Relaxed structures from a DFT study of N2H4 adsorbed on Mo(110) precovered with 5.3 Cl per nm²

They can include metastable forms and reference structures, such as a clean host or a free molecule. Learned potentials proposed many of the starting structures, and made any amorphous part.

A slab (Cl6H4Mo64N2), relaxed in rev-vdW-DF2 with the first 32 atoms held:
76
Lattice="10.9074 0 0 -3.6358 10.2836 0 0 0 22.5" pbc="T T F"
Mo 0 0 6
Mo 2.727 0 6
Mo 5.454 0 6
Mo 8.181 0 6
Mo -0.909 2.571 6
Mo 1.818 2.571 6
Mo 4.545 2.571 6
Mo 7.272 2.571 6
Mo -1.818 5.142 6
Mo 0.909 5.142 6
Mo 3.636 5.142 6
Mo 6.363 5.142 6
Mo -2.727 7.713 6
Mo 0 7.713 6
Mo 2.727 7.713 6
Mo 5.454 7.713 6
Mo 0.909 1.285 8.226
Mo 3.636 1.285 8.226
Mo 6.363 1.285 8.226
Mo 9.089 1.285 8.226
Mo 0 3.856 8.226
Mo 2.727 3.856 8.226
Mo 5.454 3.856 8.226
Mo 8.181 3.856 8.226
Mo -0.909 6.427 8.226
Mo 1.818 6.427 8.226
Mo 4.545 6.427 8.226
Mo 7.272 6.427 8.226
Mo -1.818 8.998 8.226
Mo 0.909 8.998 8.226
Mo 3.636 8.998 8.226
Mo 6.363 8.998 8.226
Mo -0.899 2.575 10.442
Mo 1.816 2.57 10.41
Mo 6.368 5.146 10.448
Mo 9.084 5.137 10.448
Mo 2.729 7.713 10.41
Mo 5.443 7.709 10.442
Mo 5.462 0.009 10.483
Mo 8.173 0.005 10.461
Mo 4.539 2.571 10.486
Mo 7.245 2.564 10.477
Mo 0.906 5.138 10.476
Mo 3.638 5.145 10.476
Mo -2.7 7.719 10.477
Mo 0.006 7.713 10.486
Mo -3.628 10.278 10.461
Mo -0.918 10.275 10.483
Mo 0.881 1.286 12.634
Mo 9.03 1.298 12.571
Mo 3.594 1.356 12.595
Mo 0.051 3.764 12.595
Mo 8.215 3.879 12.601
Mo 7.238 6.405 12.601
Mo 4.493 6.52 12.595
Mo 0.951 8.927 12.595
Mo 3.664 8.998 12.634
Mo 6.423 8.986 12.571
Mo 6.352 1.295 12.707
Mo 2.672 3.884 12.652
Mo 5.531 3.871 12.689
Mo -0.986 6.413 12.688
Mo 1.873 6.4 12.652
Mo -1.808 8.989 12.707
Cl 7.742 0.284 14.592
Cl 4.945 2.159 14.634
Cl -1.155 4.584 14.62
Cl 5.699 5.699 14.62
Cl -0.4 8.126 14.633
Cl -3.197 9.999 14.592
N 2.555 4.463 14.873
N 1.99 5.821 14.872
H 3.506 4.509 15.268
H 1.04 5.774 15.269
H 1.985 3.846 15.467
H 2.56 6.436 15.467

A slab (Cl6H4Mo64N2), relaxed in rev-vdW-DF2 with the first 32 atoms held:
76
Lattice="10.9074 0 0 -3.6358 10.2836 0 0 0 22.5" pbc="T T F"
Mo 0 0 6
Mo 2.727 0 6
Mo 5.454 0 6
Mo 8.181 0 6
Mo -0.909 2.571 6
Mo 1.818 2.571 6
Mo 4.545 2.571 6
Mo 7.272 2.571 6
Mo -1.818 5.142 6
Mo 0.909 5.142 6
Mo 3.636 5.142 6
Mo 6.363 5.142 6
Mo -2.727 7.713 6
Mo 0 7.713 6
Mo 2.727 7.713 6
Mo 5.454 7.713 6
Mo 0.909 1.285 8.226
Mo 3.636 1.285 8.226
Mo 6.363 1.285 8.226
Mo 9.089 1.285 8.226
Mo 0 3.856 8.226
Mo 2.727 3.856 8.226
Mo 5.454 3.856 8.226
Mo 8.181 3.856 8.226
Mo -0.909 6.427 8.226
Mo 1.818 6.427 8.226
Mo 4.545 6.427 8.226
Mo 7.272 6.427 8.226
Mo -1.818 8.998 8.226
Mo 0.909 8.998 8.226
Mo 3.636 8.998 8.226
Mo 6.363 8.998 8.226
Mo 5.441 0.022 10.441
Mo 7.279 2.562 10.414
Mo 3.655 5.134 10.425
Mo 0.009 7.709 10.448
Mo -0.923 10.274 10.441
Mo -0.893 2.558 10.49
Mo 1.833 2.564 10.481
Mo 4.544 2.57 10.48
Mo 0.913 5.14 10.482
Mo 6.362 5.149 10.466
Mo 9.08 5.137 10.452
Mo -2.719 7.707 10.471
Mo 2.74 7.706 10.471
Mo 5.453 7.712 10.473
Mo -3.634 10.28 10.485
Mo 4.55 10.28 10.499
Mo 5.53 3.839 12.517
Mo 3.636 1.232 12.633
Mo 8.967 1.389 12.631
Mo -0.007 3.892 12.58
Mo 1.879 6.373 12.575
Mo 7.266 6.498 12.592
Mo 0.866 8.932 12.6
Mo -1.839 9.01 12.578
Mo 3.53 9.047 12.59
Mo 1.005 1.235 12.711
Mo 6.406 1.247 12.717
Mo 2.75 3.895 12.704
Mo 8.244 3.863 12.658
Mo -0.898 6.422 12.735
Mo 4.545 6.417 12.691
Mo 6.419 8.933 12.716
Cl 10.218 0.494 14.561
Cl 1.21 3.169 14.629
Cl 8.393 5.522 14.599
Cl 0.71 7.297 14.59
Cl 4.646 8.117 14.598
Cl 4.452 4.534 14.664
N 4.234 1.217 14.843
N 5.691 1.452 14.863
H 4.054 0.277 15.216
H 5.842 2.418 15.185
H 3.76 1.909 15.444
H 6.149 0.809 15.524

A slab (Cl6H4Mo64N2), relaxed in rev-vdW-DF2 with the first 32 atoms held:
76
Lattice="10.9074 0 0 -3.6358 10.2836 0 0 0 22.5" pbc="T T F"
Mo 0 0 6
Mo 2.727 0 6
Mo 5.454 0 6
Mo 8.181 0 6
Mo -0.909 2.571 6
Mo 1.818 2.571 6
Mo 4.545 2.571 6
Mo 7.272 2.571 6
Mo -1.818 5.142 6
Mo 0.909 5.142 6
Mo 3.636 5.142 6
Mo 6.363 5.142 6
Mo -2.727 7.713 6
Mo 0 7.713 6
Mo 2.727 7.713 6
Mo 5.454 7.713 6
Mo 0.909 1.285 8.226
Mo 3.636 1.285 8.226
Mo 6.363 1.285 8.226
Mo 9.089 1.285 8.226
Mo 0 3.856 8.226
Mo 2.727 3.856 8.226
Mo 5.454 3.856 8.226
Mo 8.181 3.856 8.226
Mo -0.909 6.427 8.226
Mo 1.818 6.427 8.226
Mo 4.545 6.427 8.226
Mo 7.272 6.427 8.226
Mo -1.818 8.998 8.226
Mo 0.909 8.998 8.226
Mo 3.636 8.998 8.226
Mo 6.363 8.998 8.226
Mo 7.288 2.567 10.41
Mo 3.647 5.149 10.442
Mo 5.456 7.72 10.422
Mo 5.456 0.004 10.465
Mo 8.187 0.014 10.46
Mo -0.897 2.558 10.49
Mo 1.829 2.561 10.49
Mo 4.549 2.571 10.481
Mo -1.815 5.135 10.472
Mo 0.913 5.127 10.463
Mo 6.366 5.141 10.472
Mo -2.719 7.693 10.478
Mo 0.012 7.707 10.492
Mo 2.727 7.717 10.455
Mo -0.907 10.266 10.452
Mo 7.266 10.278 10.458
Mo 3.668 1.254 12.627
Mo 8.965 1.366 12.635
Mo 5.538 3.794 12.553
Mo 0.003 3.902 12.611
Mo 1.837 6.419 12.6
Mo 4.576 6.379 12.618
Mo 7.183 6.516 12.605
Mo 3.638 8.922 12.558
Mo -1.863 9.049 12.59
Mo 6.412 8.971 12.638
Mo 1 1.204 12.705
Mo 6.392 1.26 12.689
Mo 8.231 3.834 12.652
Mo 2.736 3.936 12.689
Mo -0.855 6.338 12.732
Mo 0.888 8.956 12.68
Cl 10.114 0.336 14.585
Cl 1.22 3.046 14.597
Cl 4.41 4.66 14.624
Cl 8.319 5.485 14.575
Cl 2.422 8.083 14.613
Cl -0.768 8.285 14.637
N 4.227 1.291 14.84
N 5.706 1.227 14.865
H 5.983 0.325 15.28
H 3.94 2.183 15.27
H 3.838 0.519 15.401
H 6.074 1.985 15.453

A slab (Cl6H4Mo64N2), relaxed in rev-vdW-DF2 with the first 32 atoms held:
76
Lattice="10.9074 0 0 -3.6358 10.2836 0 0 0 22.5" pbc="T T F"
Mo 0 0 6
Mo 2.727 0 6
Mo 5.454 0 6
Mo 8.181 0 6
Mo -0.909 2.571 6
Mo 1.818 2.571 6
Mo 4.545 2.571 6
Mo 7.272 2.571 6
Mo -1.818 5.142 6
Mo 0.909 5.142 6
Mo 3.636 5.142 6
Mo 6.363 5.142 6
Mo -2.727 7.713 6
Mo 0 7.713 6
Mo 2.727 7.713 6
Mo 5.454 7.713 6
Mo 0.909 1.285 8.226
Mo 3.636 1.285 8.226
Mo 6.363 1.285 8.226
Mo 9.089 1.285 8.226
Mo 0 3.856 8.226
Mo 2.727 3.856 8.226
Mo 5.454 3.856 8.226
Mo 8.181 3.856 8.226
Mo -0.909 6.427 8.226
Mo 1.818 6.427 8.226
Mo 4.545 6.427 8.226
Mo 7.272 6.427 8.226
Mo -1.818 8.998 8.226
Mo 0.909 8.998 8.226
Mo 3.636 8.998 8.226
Mo 6.363 8.998 8.226
Mo 7.281 2.582 10.43
Mo 5.468 7.727 10.444
Mo 8.177 0.006 10.465
Mo -0.907 2.572 10.458
Mo 1.82 2.558 10.465
Mo 4.543 2.569 10.462
Mo -1.809 5.137 10.458
Mo 0.922 5.133 10.478
Mo 3.652 5.137 10.477
Mo 6.368 5.145 10.473
Mo -2.712 7.7 10.487
Mo 0.005 7.704 10.474
Mo 2.717 7.704 10.452
Mo -0.899 10.268 10.483
Mo 1.826 10.273 10.454
Mo 7.266 10.275 10.451
Mo 0.979 1.255 12.631
Mo 3.623 1.327 12.616
Mo 6.328 1.284 12.6
Mo 9.002 1.308 12.617
Mo 8.259 3.819 12.631
Mo -0.029 3.884 12.614
Mo 4.587 6.386 12.62
Mo 1.784 6.471 12.614
Mo 7.155 6.468 12.636
Mo 3.668 8.994 12.591
Mo -1.904 9.086 12.633
Mo 2.788 3.795 12.69
Mo 5.514 3.796 12.676
Mo -0.838 6.327 12.685
Mo 6.448 8.945 12.655
Mo 1.04 8.982 12.697
Cl -0.635 8.158 14.528
Cl 4.914 0.515 14.574
Cl 1.103 2.9 14.587
Cl 8.34 5.491 14.594
Cl 3.087 5.702 14.578
Cl 5.144 9.867 14.557
N 5.624 3.821 14.999
H 7.271 2.682 15.104
H 5.812 4.816 15.187
H 4.676 3.621 15.338
N 6.526 2.971 15.756
H 6.968 3.535 16.488
